Relaxed point defects in Hg2BeTe3 (Cmc21)

Each is one defect in a periodic cell, named by the atoms that it adds and removes. Nearby atoms may have rearranged, and its site needn't be the most stable one. Unless it was free, the lattice is the bulk crystal's, which may come from another functional.

One Te vacancy (Be8Hg16Te23, charge +2), loosely relaxed in r2SCAN+rVV10:
47
Lattice="0 7.5959 -7.1945 0 7.5959 7.1945 13.1024 0 0" pbc="T T T"
Te 6.596 8.538 -4.8
Te 4.663 5.187 -4.425
Te 8.522 5.201 -4.389
Te 11.146 8.968 -4.425
Be 6.587 6.423 -3.602
Hg 8.653 10.095 -3.582
Hg 2.145 5.696 -3.486
Hg 10.939 6.306 -3.486
Hg 5.002 10.345 -3.495
Be 12.605 10.523 -3.479
Te 13.038 2.815 -1.179
Te 6.586 6.61 -1.16
Te 13.054 10.428 -1.145
Te 4.628 2.449 -0.772
Te 8.498 2.404 -0.806
Te 1.948 6.199 -0.779
Te 4.56 9.961 -0.795
Te 8.514 9.988 -0.787
Te 11.114 13.78 -0.795
Te 11.112 6.174 -0.729
Te 1.997 13.729 -0.681
Hg 2.145 1.284 -0.561
Be 6.564 1.156 -0.071
Hg 10.951 1.27 -0.053
Be 6.556 8.763 -0.051
Be 13.092 4.965 -0.046
Hg 8.613 5.075 0.041
Hg 4.483 5.175 -0.015
Hg 2.049 8.902 -0.028
Hg 10.974 8.873 0.015
Be 13.06 12.587 -0.027
Hg 4.57 12.671 -0.048
Hg 8.628 12.68 0.004
Te 0.067 4.803 2.431
Te 6.596 8.592 2.411
Te 12.99 12.41 2.435
Te 8.519 5.197 2.831
Te 4.536 5.29 2.8
Te 1.968 9.039 2.783
Te 11.123 8.99 2.81
Be 6.558 6.442 3.527
Be 13.065 10.227 3.524
Hg 11.009 6.309 3.592
Hg 4.527 10.059 3.574
Hg 8.651 10.106 3.597
Hg 2.041 6.366 3.711
Te 6.582 6.612 5.999

One Te vacancy (Be8Hg16Te23, charge -2), relaxed in r2SCAN+rVV10:
47
Lattice="0 7.5959 -7.1945 0 7.5959 7.1945 13.1024 0 0" pbc="T T T"
Te 6.471 8.548 -4.722
Te 10.924 8.837 -4.614
Te 8.498 5.148 -4.367
Te 4.554 5.145 -4.349
Te 1.911 8.956 -4.25
Be 12.874 10.045 -3.962
Be 6.53 6.366 -3.606
Hg 10.935 6.259 -3.376
Hg 4.457 10.122 -3.422
Hg 8.512 10.061 -3.433
Hg 2.11 6.232 -3.334
Hg 12.045 10.191 -1.686
Te 13.067 2.713 -1.101
Te 6.569 6.524 -1.125
Te 8.543 2.338 -0.796
Te 11.269 13.387 -0.839
Te 4.588 2.383 -0.722
Te 8.735 9.741 -0.684
Te 4.459 9.79 -0.66
Te 2.066 13.766 -0.726
Te 1.86 6.406 -0.582
Te 11.23 6.421 -0.635
Hg 10.993 0.956 -0.218
Be 13.077 4.942 -0.077
Be 6.59 8.74 -0.06
Be 6.566 1.148 -0.008
Hg 8.839 5.101 -0.048
Hg 4.303 5.165 -0.046
Hg 8.608 12.444 -0.003
Hg 4.585 12.508 -0.011
Hg 2.1 1.292 0.108
Hg 1.324 10.328 0.099
Be 0.232 12.526 0.224
Te 13.043 4.708 2.418
Te 6.543 8.575 2.46
Te 11.201 9.018 2.546
Te 13.083 12.394 2.643
Te 8.518 5.143 2.823
Te 4.579 5.176 2.83
Te 1.914 8.911 2.751
Hg 11.003 6.431 3.518
Hg 2.035 6.235 3.6
Be 6.566 6.397 3.56
Hg 4.344 9.989 3.638
Hg 8.773 9.981 3.561
Be 13.094 10.109 3.638
Te 6.618 6.556 6.061

One Te vacancy (Be8Hg16Te23, charge +1, atomic moments summing to 0.5 μB), loosely relaxed in r2SCAN+rVV10:
47
Lattice="0 7.5959 -7.1945 0 7.5959 7.1945 13.1024 0 0" pbc="T T T"
Te 6.616 8.539 -4.837
Te 4.711 5.139 -4.494
Te 11.19 8.965 -4.511
Te 8.543 5.198 -4.44
Hg 2.188 5.71 -3.588
Be 6.591 6.408 -3.642
Hg 8.728 10.031 -3.631
Hg 4.999 10.39 -3.603
Hg 10.937 6.315 -3.485
Be 12.64 10.52 -3.52
Te 6.562 6.587 -1.189
Te 13.083 10.417 -1.173
Te 0.084 2.783 -1.146
Te 8.478 2.401 -0.858
Te 4.522 9.919 -0.888
Te 1.962 6.198 -0.845
Te 8.492 10.015 -0.823
Te 11.144 13.789 -0.833
Te 4.462 2.313 -0.699
Te 11.108 6.207 -0.738
Te 1.961 13.883 -0.571
Hg 10.996 1.344 -0.201
Hg 4.442 12.611 -0.16
Be 6.516 1.185 -0.114
Hg 4.471 5.04 -0.091
Be 13.088 4.957 -0.116
Be 6.53 8.764 -0.108
Hg 8.64 12.752 -0.08
Hg 8.615 5.062 0.015
Hg 2.033 8.846 0.045
Hg 10.955 8.945 -0.009
Be 0.004 12.571 -0.042
Hg 1.997 1.382 0.746
Te 0.134 4.823 2.405
Te 6.581 8.591 2.373
Te 12.978 12.391 2.431
Te 4.492 5.345 2.747
Te 8.517 5.165 2.815
Te 11.161 8.978 2.799
Te 2.001 9.07 2.804
Hg 11.035 6.251 3.527
Be 6.548 6.426 3.495
Hg 8.674 10.085 3.53
Be 13.099 10.229 3.577
Hg 4.579 10.062 3.697
Hg 2.011 6.458 3.85
Te 6.517 6.604 5.968

One Te vacancy (Be8Hg16Te23, charge -1, atomic moments summing to 0.6 μB), loosely relaxed in r2SCAN+rVV10:
47
Lattice="0 7.5959 -7.1945 0 7.5959 7.1945 13.1024 0 0" pbc="T T T"
Te 6.488 8.547 -4.731
Te 10.947 8.873 -4.517
Te 8.485 5.139 -4.368
Te 4.548 5.158 -4.365
Te 1.945 8.921 -4.271
Be 12.953 10.049 -3.998
Be 6.523 6.365 -3.603
Hg 4.472 10.114 -3.46
Hg 10.895 6.249 -3.378
Hg 8.472 10.095 -3.421
Hg 2.108 6.198 -3.325
Hg 12.205 10.075 -1.595
Te 13.065 2.714 -1.107
Te 6.548 6.527 -1.132
Te 8.534 2.364 -0.794
Te 11.221 13.439 -0.809
Te 2.03 13.703 -0.767
Te 4.573 2.351 -0.749
Te 8.719 9.73 -0.69
Te 4.436 9.851 -0.683
Te 1.869 6.407 -0.582
Te 11.235 6.413 -0.645
Hg 10.969 1.023 -0.175
Be 13.086 4.949 -0.072
Hg 4.302 5.129 -0.063
Be 6.547 8.735 -0.061
Be 6.567 1.145 -0.017
Hg 8.818 5.128 -0.042
Hg 8.589 12.414 0.007
Hg 4.607 12.571 -0.016
Hg 2.085 1.277 0.094
Hg 1.393 10.285 0.2
Be 0.158 12.573 0.218
Te 13.025 4.719 2.422
Te 6.552 8.571 2.446
Te 11.193 9.003 2.517
Te 13.069 12.388 2.623
Te 4.586 5.17 2.81
Te 8.518 5.154 2.818
Te 1.917 8.946 2.778
Hg 2.05 6.2 3.552
Be 6.56 6.394 3.557
Hg 10.983 6.44 3.551
Hg 4.414 10.017 3.612
Hg 8.787 9.975 3.56
Be 13.053 10.104 3.638
Te 6.638 6.562 6.05

One Hg vacancy (Be8Hg15Te24, charge -2), relaxed in r2SCAN+rVV10:
47
Lattice="0 7.5959 -7.1945 0 7.5959 7.1945 13.1024 0 0" pbc="T T T"
Te 6.509 8.61 -4.767
Te 1.905 9.022 -4.732
Te 4.566 5.2 -4.406
Te 8.523 5.218 -4.39
Te 11.137 9.024 -4.416
Be 6.532 6.429 -3.667
Be 0.074 10.185 -3.676
Hg 11.067 6.303 -3.65
Hg 2.09 6.495 -3.608
Hg 4.248 10.049 -3.643
Hg 8.614 10.078 -3.61
Te 6.514 6.577 -1.168
Te 0.052 10.379 -1.19
Te 0.25 2.743 -1.147
Te 8.558 2.339 -0.778
Te 2.01 6.169 -0.799
Te 11.151 6.159 -0.81
Te 4.581 9.993 -0.817
Te 8.53 9.961 -0.777
Te 11.149 13.773 -0.773
Te 4.4 2.18 -0.675
Te 1.891 14.038 -0.668
Be 6.521 1.193 -0.088
Hg 11.211 1.38 -0.089
Be 0.027 4.906 -0.112
Be 6.536 8.757 -0.051
Be 0.08 12.557 -0.087
Hg 4.259 12.718 -0.064
Hg 4.483 4.873 -0.044
Hg 8.626 5.068 -0.034
Hg 11.068 8.875 -0.016
Hg 8.626 12.705 -0.03
Hg 2.114 8.854 0.054
Te 0.035 4.792 2.411
Te 6.507 8.603 2.434
Te 0.051 12.388 2.417
Te 4.566 5.21 2.796
Te 8.53 5.217 2.802
Te 1.974 9.005 2.831
Te 11.139 9.02 2.814
Be 6.541 6.423 3.543
Hg 11.064 6.288 3.598
Hg 8.612 10.091 3.595
Be 0.006 10.257 3.608
Hg 2.08 6.285 3.767
Hg 4.464 10.142 3.777
Te 6.516 6.579 6.027

One Be vacancy (Be7Hg16Te24, charge -2), loosely relaxed in r2SCAN+rVV10:
47
Lattice="0 7.5959 -7.1945 0 7.5959 7.1945 13.1024 0 0" pbc="T T T"
Te 6.558 8.575 -4.781
Te 4.585 5.19 -4.418
Te 8.52 5.189 -4.413
Te 1.83 9.105 -4.327
Te 11.264 9.09 -4.338
Hg 2.134 6.447 -3.668
Be 6.554 6.404 -3.677
Hg 10.97 6.44 -3.668
Hg 4.366 9.971 -3.67
Hg 8.743 9.974 -3.668
Te 6.549 6.566 -1.181
Te 0.004 10.453 -1.2
Te 13.092 2.81 -1.135
Te 4.567 2.374 -0.784
Te 8.527 2.381 -0.779
Te 1.978 6.232 -0.824
Te 11.122 6.233 -0.825
Te 4.564 9.938 -0.81
Te 8.529 9.944 -0.811
Te 1.934 13.779 -0.811
Te 11.157 13.766 -0.823
Be 6.55 1.165 -0.066
Be 0.001 5.038 -0.061
Be 6.551 8.753 -0.075
Hg 4.421 12.651 -0.064
Hg 8.665 12.656 -0.052
Hg 4.424 5.095 0.031
Hg 8.67 5.104 0.037
Hg 1.97 8.957 0.038
Hg 11.122 8.967 0.022
Be 0 12.511 0.035
Hg 11.005 1.237 0.108
Hg 2.068 1.262 0.122
Te 13.101 4.716 2.349
Te 6.547 8.575 2.414
Te 0.003 12.422 2.497
Te 4.571 5.176 2.847
Te 8.529 5.174 2.848
Te 11.132 9.013 2.848
Te 1.965 9.003 2.857
Hg 1.973 6.239 3.519
Hg 11.121 6.251 3.5
Be 6.552 6.405 3.533
Hg 4.465 10.095 3.596
Hg 8.625 10.088 3.604
Be 0.003 10.25 3.596
Te 6.546 6.587 6.017

One interstitial Te atom (Be8Hg16Te25, charge -2), loosely relaxed in r2SCAN+rVV10:
49
Lattice="0 7.5959 -7.1945 0 7.5959 7.1945 13.1024 0 0" pbc="T T T"
Te 6.555 8.694 -4.769
Te 0.008 5.149 -4.721
Te 2.046 9 -4.409
Te 11.042 9.026 -4.43
Te 4.783 5.193 -4.225
Te 8.335 5.192 -4.213
Hg 2.315 6.341 -3.715
Hg 10.798 6.374 -3.747
Be 6.558 6.623 -3.597
Be 13.1 9.983 -3.627
Hg 4.495 10.196 -3.571
Hg 8.581 10.227 -3.567
Te 0.009 2.684 -1.32
Te 13.074 10.306 -1.182
Te 6.542 6.599 -1.121
Te 11.149 6.018 -0.861
Te 1.926 6.032 -0.836
Te 4.564 9.912 -0.818
Te 8.552 9.905 -0.82
Te 2.026 13.622 -0.807
Te 11.053 13.602 -0.78
Te 4.564 2.323 -0.689
Te 8.549 2.302 -0.685
Hg 11.134 1.093 -0.055
Be 6.559 8.792 -0.105
Hg 1.994 1.11 -0.038
Be 6.553 1.096 -0.037
Be 13.091 4.74 -0.045
Hg 4.436 5.082 -0.013
Hg 8.63 5.059 -0.027
Be 0 12.517 -0.022
Hg 1.971 8.623 0.061
Hg 11.114 8.542 0.171
Hg 8.558 12.547 0.203
Hg 4.482 12.555 0.196
Te 0.016 4.379 2.342
Te 2.292 10.267 2.271
Te 10.839 10.285 2.29
Te 6.56 8.547 2.403
Te 4.602 5.277 2.805
Te 8.55 5.296 2.79
Te 0.026 7.914 2.822
Be 0.023 10.273 3.388
Hg 2.071 6.234 3.498
Hg 11.083 6.252 3.533
Be 6.569 6.449 3.595
Hg 4.479 9.785 3.768
Hg 8.642 9.776 3.779
Te 6.539 6.53 6.065

One interstitial Te atom (Be8Hg16Te25, charge -1, atomic moments summing to 0.6 μB), loosely relaxed in r2SCAN+rVV10:
49
Lattice="0 7.5959 -7.1945 0 7.5959 7.1945 13.1024 0 0" pbc="T T T"
Te 6.552 8.658 -4.754
Te 0.003 5.129 -4.717
Te 2.026 9.02 -4.406
Te 11.044 9.057 -4.424
Te 4.731 5.181 -4.256
Te 8.364 5.181 -4.23
Hg 2.282 6.356 -3.675
Hg 10.82 6.404 -3.739
Be 6.547 6.56 -3.596
Be 13.093 10.032 -3.601
Hg 4.49 10.183 -3.599
Hg 8.561 10.22 -3.565
Te 0.015 2.675 -1.308
Te 13.071 10.309 -1.175
Te 6.533 6.587 -1.123
Te 11.127 5.995 -0.879
Te 1.941 6.035 -0.822
Te 4.594 9.933 -0.83
Te 8.547 9.903 -0.814
Te 2.018 13.625 -0.778
Te 4.57 2.322 -0.677
Te 8.547 2.303 -0.677
Te 11.049 13.603 -0.746
Be 13.084 4.766 -0.076
Hg 2.058 8.675 -0.09
Be 6.559 8.771 -0.09
Hg 2.02 1.121 -0.031
Be 6.556 1.097 -0.021
Hg 11.117 1.108 -0.048
Hg 4.445 5.075 -0.007
Hg 8.608 5.052 -0.015
Be 13.1 12.504 -0.016
Hg 11.08 8.533 0.073
Hg 8.528 12.542 0.188
Hg 4.506 12.582 0.159
Te 0.01 4.444 2.325
Te 2.24 10.136 2.302
Te 10.873 10.193 2.275
Te 6.565 8.564 2.411
Te 4.614 5.274 2.803
Te 8.549 5.299 2.795
Te 0.052 7.847 2.763
Be 0.002 10.354 3.412
Hg 2.116 6.217 3.57
Hg 11.073 6.216 3.612
Be 6.575 6.458 3.593
Hg 4.513 9.844 3.783
Hg 8.627 9.839 3.786
Te 6.548 6.543 6.061

One interstitial Hg atom (Be8Hg17Te24, charge +2), loosely relaxed in r2SCAN+rVV10:
49
Lattice="0 7.5959 -7.1945 0 7.5959 7.1945 13.1024 0 0" pbc="T T T"
Te 6.534 8.612 -4.763
Te 4.632 5.246 -4.366
Te 8.563 5.276 -4.327
Te 1.984 9.042 -4.327
Te 11.09 9.102 -4.102
Hg 11.106 6.27 -3.677
Be 6.579 6.475 -3.619
Hg 4.47 10.152 -3.589
Hg 2.181 6.35 -3.537
Hg 8.439 10.203 -3.535
Be 0.066 10.294 -3.543
Te 0.266 2.954 -1.249
Te 6.539 6.58 -1.152
Te 0.192 10.414 -1.085
Te 11.109 13.121 -0.976
Te 4.597 2.408 -0.778
Te 2.101 6.28 -0.752
Te 11.288 6.288 -0.838
Te 8.534 9.874 -0.756
Te 4.692 10.047 -0.792
Te 2.022 13.841 -0.796
Te 8.479 2.574 -0.734
Be 6.551 1.23 -0.028
Be 0.152 5.086 -0.049
Be 6.559 8.721 -0.013
Hg 11.133 8.996 0.022
Be 0.168 12.585 0.012
Hg 4.474 12.72 0.04
Hg 2.191 1.273 0.115
Hg 4.508 5.055 0.07
Hg 8.789 5.514 0.078
Hg 2.291 8.931 0.072
Hg 8.321 12.484 0.138
Hg 11.594 2.156 0.564
Te 0.135 4.823 2.422
Te 0.114 12.442 2.442
Te 6.537 8.623 2.454
Te 4.627 5.247 2.848
Te 8.551 5.266 2.836
Te 1.993 9.063 2.84
Te 11.115 9.064 2.852
Hg 11.126 6.332 3.427
Be 0.003 10.262 3.487
Hg 2.164 6.384 3.6
Be 6.583 6.478 3.566
Hg 4.476 10.16 3.621
Hg 8.578 10.151 3.591
Te 6.562 6.657 6.039
Hg 9.854 7.84 6.415

One interstitial Hg atom (Be8Hg17Te24, charge +1, atomic moments summing to 0.6 μB), loosely relaxed in r2SCAN+rVV10:
49
Lattice="0 7.5959 -7.1945 0 7.5959 7.1945 13.1024 0 0" pbc="T T T"
Te 6.622 8.665 -4.715
Te 4.65 5.281 -4.339
Te 8.582 5.306 -4.282
Te 2.053 9.042 -4.315
Te 11.166 9.105 -4.251
Hg 11.132 6.336 -3.658
Be 6.589 6.518 -3.593
Be 0.103 10.268 -3.592
Hg 2.164 6.352 -3.533
Hg 4.537 10.17 -3.544
Hg 8.615 10.231 -3.497
Te 0.102 2.856 -1.164
Te 6.452 6.684 -1.137
Te 0.239 10.346 -1.108
Te 11.162 12.975 -0.975
Te 11.233 6.243 -0.815
Te 2.015 13.838 -0.782
Te 4.585 2.381 -0.74
Te 8.389 2.766 -0.708
Te 2.067 6.194 -0.748
Te 8.561 9.88 -0.718
Te 4.678 10.084 -0.737
Be 6.58 1.263 0.032
Be 0.095 5.019 -0.049
Be 6.557 8.785 0.025
Hg 11.167 8.942 -0.001
Be 0.194 12.52 0.019
Hg 2.101 1.292 0.108
Hg 4.51 5.038 0.084
Hg 8.652 5.52 0.079
Hg 2.282 8.85 0.071
Hg 4.471 12.754 0.064
Hg 8.417 12.511 0.183
Hg 10.985 2.117 0.278
Te 0.192 4.794 2.408
Te 6.589 8.652 2.499
Te 0.113 12.432 2.461
Te 11.194 9.06 2.832
Te 4.665 5.271 2.872
Te 8.595 5.313 2.862
Te 2.045 9.083 2.861
Hg 11.226 6.31 3.461
Hg 2.184 6.397 3.616
Be 6.62 6.5 3.615
Hg 8.682 10.168 3.608
Be 0.056 10.274 3.559
Hg 4.53 10.194 3.653
Hg 9.623 7.69 5.826
Te 6.59 6.676 6.096

One interstitial Be atom (Be9Hg16Te24, charge +2), relaxed in r2SCAN+rVV10:
49
Lattice="0 7.5959 -7.1945 0 7.5959 7.1945 13.1024 0 0" pbc="T T T"
Te 6.375 8.556 -4.772
Te 11.023 9.147 -4.504
Te 4.572 5.171 -4.406
Te 1.872 8.981 -4.4
Te 8.488 5.285 -4.348
Hg 11.025 6.254 -3.651
Be 13.052 10.293 -3.687
Hg 2.108 6.288 -3.601
Be 6.468 6.42 -3.609
Hg 4.287 10.151 -3.556
Hg 8.303 9.865 -3.285
Te 0.098 2.855 -1.205
Te 0.061 10.429 -1.216
Te 6.457 6.621 -1.147
Te 4.616 2.364 -0.788
Te 2.007 6.202 -0.808
Te 11.232 6.288 -0.848
Te 4.608 9.995 -0.771
Te 11.126 13.684 -0.818
Te 1.995 13.799 -0.788
Te 8.615 2.429 -0.626
Te 8.548 9.977 -0.608
Hg 11.254 1.164 -0.236
Hg 8.703 5.337 -0.25
Be 6.59 1.173 -0.054
Be 0.047 4.997 -0.075
Be 0.045 12.564 -0.073
Hg 2.127 1.287 0.012
Hg 4.425 5.023 0.027
Be 6.537 8.753 0.013
Hg 2.118 8.894 -0.025
Hg 11.157 8.974 0.025
Hg 4.488 12.699 -0.025
Hg 8.586 12.759 0.027
Be 9.282 2.952 1.633
Te 0.111 4.829 2.383
Te 0.007 12.42 2.395
Te 6.555 8.538 2.485
Te 8.626 5.076 2.725
Te 4.582 5.214 2.813
Te 11.178 8.962 2.844
Te 1.971 9.05 2.771
Hg 8.707 10.143 3.246
Be 6.585 6.338 3.523
Be 0.021 10.264 3.532
Hg 11.123 6.22 3.573
Hg 2.116 6.391 3.626
Hg 4.45 10.088 3.618
Te 6.578 6.612 5.988

One interstitial Be atom (Be9Hg16Te24, charge +1, atomic moments summing to 0.6 μB), relaxed in r2SCAN+rVV10:
49
Lattice="0 7.5959 -7.1945 0 7.5959 7.1945 13.1024 0 0" pbc="T T T"
Te 6.172 8.391 -4.853
Te 11.159 9.201 -4.586
Te 4.548 5.096 -4.412
Te 1.929 8.996 -4.384
Te 8.505 5.285 -4.307
Hg 11.01 6.49 -3.707
Be 0.021 10.298 -3.683
Hg 2.108 6.284 -3.625
Be 6.43 6.355 -3.623
Hg 4.355 10.151 -3.559
Hg 8.179 9.807 -3.323
Te 0.105 2.864 -1.22
Te 6.439 6.621 -1.168
Te 0.06 10.426 -1.208
Te 11.248 6.273 -0.89
Te 4.619 2.353 -0.81
Te 2.024 6.194 -0.819
Te 4.616 9.996 -0.765
Te 11.114 13.661 -0.838
Te 1.995 13.81 -0.786
Te 8.536 9.953 -0.59
Te 8.611 2.437 -0.485
Hg 11.254 1.146 -0.257
Hg 8.705 5.38 -0.229
Be 6.571 1.135 -0.052
Be 0.057 5.002 -0.078
Be 0.043 12.568 -0.074
Hg 2.132 1.312 0.02
Hg 4.444 5.007 0.029
Be 6.537 8.74 0.037
Hg 2.121 8.891 -0.041
Hg 11.137 8.936 0.02
Hg 4.496 12.711 -0.036
Hg 8.576 12.707 0.073
Be 9.195 2.92 1.852
Te 0.125 4.84 2.383
Te 13.067 12.468 2.396
Te 6.546 8.515 2.504
Te 8.694 5.217 2.658
Te 4.619 5.213 2.818
Te 1.939 9.039 2.755
Te 11.191 9.022 2.847
Hg 8.682 10.135 3.291
Be 6.65 6.314 3.523
Be 0.028 10.317 3.523
Hg 11.147 6.29 3.557
Hg 2.133 6.38 3.624
Hg 4.429 10.04 3.599
Te 6.603 6.586 5.981

Te in place of one Hg atom (Be8Hg15Te25, charge +2), relaxed in r2SCAN+rVV10:
48
Lattice="0 7.5959 -7.1945 0 7.5959 7.1945 13.1024 0 0" pbc="T T T"
Te 6.595 8.566 -4.763
Te 4.592 5.213 -4.359
Te 8.524 5.209 -4.374
Te 11.109 9.046 -4.405
Te 2.032 8.999 -4.325
Be 13.088 10.246 -3.722
Hg 2.06 6.17 -3.61
Be 6.571 6.421 -3.628
Hg 10.988 6.364 -3.639
Hg 4.644 10.144 -3.571
Hg 8.62 10.138 -3.556
Te 12.891 2.896 -1.177
Te 6.59 6.59 -1.168
Te 0.039 10.392 -1.231
Te 8.477 2.415 -0.807
Te 4.696 2.487 -0.801
Te 1.96 6.225 -0.809
Te 11.165 6.16 -0.838
Te 4.566 9.94 -0.781
Te 8.533 9.956 -0.775
Te 2.01 13.561 -0.81
Te 11.101 13.726 -0.833
Be 6.581 1.129 -0.018
Te 2.143 1.224 -0.04
Hg 10.888 1.172 0.01
Be 0.024 5.018 -0.019
Hg 8.678 5.112 0.023
Hg 4.453 5.28 0.05
Be 6.559 8.754 -0.048
Hg 11.048 8.858 -0.049
Be 13.035 12.535 -0.04
Hg 4.658 12.606 0.05
Hg 8.608 12.643 0.03
Hg 2.054 8.91 0.068
Te 13.089 4.82 2.419
Te 6.562 8.599 2.427
Te 13.051 12.398 2.408
Te 4.576 5.224 2.838
Te 8.508 5.216 2.81
Te 11.116 9.012 2.77
Te 1.934 9.03 2.869
Hg 2.067 6.307 3.533
Be 6.556 6.446 3.542
Hg 4.464 10.086 3.502
Be 13.043 10.252 3.545
Hg 10.983 6.336 3.557
Hg 8.646 10.106 3.58
Te 6.577 6.603 6.014

Te in place of one Hg atom (Be8Hg15Te25, charge +1, atomic moments summing to 0.6 μB), relaxed in r2SCAN+rVV10:
48
Lattice="0 7.5959 -7.1945 0 7.5959 7.1945 13.1024 0 0" pbc="T T T"
Te 6.549 8.601 -4.792
Te 8.501 5.218 -4.39
Te 4.561 5.259 -4.401
Te 11.077 9.039 -4.427
Te 1.938 9.024 -4.171
Be 6.552 6.447 -3.657
Be 12.997 10.27 -3.66
Hg 2.038 6.204 -3.557
Hg 10.979 6.36 -3.626
Hg 4.558 10.129 -3.559
Hg 8.59 10.132 -3.586
Te 13.086 2.844 -1.187
Te 6.589 6.597 -1.187
Te 13.062 10.369 -1.182
Te 4.761 2.545 -0.883
Te 1.976 13.485 -0.894
Te 8.577 2.381 -0.797
Te 1.947 6.209 -0.761
Te 11.145 6.162 -0.823
Te 4.575 9.916 -0.766
Te 8.519 9.986 -0.789
Te 11.105 13.764 -0.803
Be 6.608 1.191 -0.063
Hg 11.084 1.266 -0.05
Be 6.575 8.747 -0.053
Be 13.096 4.964 -0.047
Hg 8.659 5.081 -0.002
Hg 4.461 5.255 0.025
Hg 10.992 8.842 -0.01
Hg 2.037 8.913 0.046
Be 13.021 12.518 -0.036
Hg 4.601 12.607 -0.004
Hg 8.608 12.682 0.008
Te 2.526 0.966 0.206
Te 13.05 4.811 2.412
Te 6.555 8.598 2.417
Te 13.052 12.407 2.417
Te 4.574 5.218 2.817
Te 8.502 5.225 2.797
Te 1.931 9.038 2.846
Te 11.105 9.024 2.796
Hg 2.05 6.315 3.47
Be 6.546 6.445 3.538
Hg 4.453 10.132 3.453
Hg 10.979 6.344 3.589
Hg 8.619 10.118 3.598
Be 13.042 10.265 3.567
Te 6.557 6.626 6.01

Te in place of one Be atom (Be7Hg16Te25, charge +2), relaxed in r2SCAN+rVV10:
48
Lattice="0 7.5959 -7.1945 0 7.5959 7.1945 13.1024 0 0" pbc="T T T"
Te 6.537 8.571 -4.79
Te 10.814 8.835 -4.594
Te 2.264 8.855 -4.522
Te 4.633 5.198 -4.413
Te 8.457 5.193 -4.417
Te 13.086 10.321 -3.671
Hg 2.138 6.127 -3.587
Hg 10.929 6.175 -3.579
Be 6.551 6.446 -3.632
Hg 4.633 10.201 -3.526
Hg 8.475 10.167 -3.532
Te 13.097 2.822 -1.164
Te 6.553 6.617 -1.182
Te 4.627 2.391 -0.815
Te 8.48 2.387 -0.807
Te 2.032 6.169 -0.838
Te 11.068 6.172 -0.825
Te 4.61 9.999 -0.765
Te 8.52 9.998 -0.772
Te 11.13 13.685 -0.791
Te 0.054 10.268 -0.696
Te 1.972 13.731 -0.741
Hg 10.978 1.234 -0.283
Hg 2.122 1.292 -0.216
Be 0.003 5.049 -0.195
Be 6.552 1.14 -0.058
Be 6.569 8.761 -0.064
Hg 4.52 5.066 -0.033
Hg 8.575 5.068 -0.019
Be 0.008 12.565 0.03
Hg 4.511 12.706 -0.014
Hg 8.581 12.709 -0.012
Hg 10.868 8.779 0.1
Hg 2.294 8.747 0.159
Te 0.003 5.322 2.23
Te 6.55 8.564 2.392
Te 13.081 12.412 2.478
Te 4.592 5.224 2.773
Te 8.493 5.207 2.776
Te 2.012 9.049 2.905
Te 11.084 9.077 2.868
Be 6.55 6.434 3.53
Hg 10.853 6.405 3.648
Hg 4.547 10.116 3.575
Hg 8.537 10.112 3.595
Be -0.001 10.235 3.559
Hg 2.227 6.366 3.706
Te 6.548 6.607 5.988

Te in place of one Be atom (Be7Hg16Te25, charge +1, atomic moments summing to 0.6 μB), loosely relaxed in r2SCAN+rVV10:
48
Lattice="0 7.5959 -7.1945 0 7.5959 7.1945 13.1024 0 0" pbc="T T T"
Te 6.4 8.548 -4.809
Te 10.744 8.704 -4.633
Te 8.476 5.214 -4.471
Te 4.638 5.166 -4.397
Te 1.788 9.13 -4.366
Be 6.558 6.432 -3.657
Hg 2.26 6.494 -3.702
Hg 11.005 6.027 -3.573
Hg 4.304 10.017 -3.619
Hg 8.395 10.051 -3.609
Te 12.119 10.794 -3.342
Te 0.082 2.78 -1.16
Te 6.593 6.575 -1.19
Te 2.068 6.081 -0.904
Te 11.198 13.653 -0.88
Te 4.622 2.343 -0.811
Te 8.529 2.351 -0.784
Te 11.121 6.201 -0.817
Te 4.686 9.983 -0.823
Te 8.583 9.953 -0.821
Te 0.257 10.251 -0.766
Te 2.002 13.76 -0.709
Hg 11.075 1.187 -0.315
Be 0.02 5.001 -0.193
Be 6.566 1.118 -0.07
Be 6.627 8.734 -0.081
Hg 8.656 12.672 -0.084
Hg 4.554 5.03 -0.009
Hg 8.645 5.051 -0.004
Hg 4.519 12.671 -0.004
Hg 2.177 1.279 0.096
Hg 11.03 8.875 0.081
Be 0.056 12.52 0.057
Hg 2.476 8.598 0.152
Te 0.072 5.343 2.231
Te 6.531 8.536 2.384
Te 0.132 12.445 2.497
Te 4.647 5.134 2.793
Te 8.553 5.168 2.803
Te 1.993 9.006 2.868
Te 11.046 9.263 2.851
Be 6.585 6.393 3.521
Hg 10.872 6.601 3.506
Hg 4.496 10.091 3.593
Hg 8.41 10.167 3.635
Be 0.039 10.272 3.565
Hg 2.328 6.339 3.744
Te 6.575 6.574 5.985

Hg in place of one Te atom (Be8Hg17Te23, charge +2), relaxed in r2SCAN+rVV10:
48
Lattice="0 7.5959 -7.1945 0 7.5959 7.1945 13.1024 0 0" pbc="T T T"
Te 6.586 8.554 -4.803
Te 4.659 5.192 -4.425
Te 8.531 5.204 -4.405
Hg 1.893 9.011 -4.351
Te 11.126 9.002 -4.412
Hg 2.148 5.935 -3.58
Be 6.588 6.422 -3.626
Hg 8.616 10.123 -3.562
Hg 4.828 10.271 -3.566
Be 12.83 10.396 -3.561
Hg 10.949 6.331 -3.516
Te 6.591 6.616 -1.177
Te 13.076 10.426 -1.172
Te 13.059 2.819 -1.149
Te 8.503 2.396 -0.82
Te 1.951 6.242 -0.824
Te 4.539 9.96 -0.821
Te 8.512 10.002 -0.775
Te 11.128 13.787 -0.813
Te 4.618 2.471 -0.743
Te 11.116 6.178 -0.747
Te 2.005 13.756 -0.679
Hg 2.147 1.301 -0.384
Be 6.558 1.165 -0.077
Be 0.007 4.989 -0.061
Be 6.544 8.769 -0.067
Hg 10.961 1.27 -0.037
Hg 8.616 5.066 0.018
Hg 4.472 5.223 -0.019
Hg 2.036 8.916 0.009
Hg 10.982 8.875 -0.008
Be 13.077 12.594 -0.041
Hg 4.576 12.663 -0.049
Hg 8.638 12.71 -0.013
Te 0.068 4.815 2.42
Te 6.555 8.595 2.408
Te 13.016 12.438 2.427
Te 8.517 5.21 2.806
Te 4.508 5.275 2.793
Te 11.159 9.017 2.793
Te 1.968 9.054 2.805
Be 6.543 6.427 3.518
Hg 11.016 6.315 3.571
Hg 4.496 10.062 3.612
Hg 8.654 10.094 3.568
Be 13.097 10.256 3.553
Hg 2.022 6.395 3.714
Te 6.571 6.619 5.989
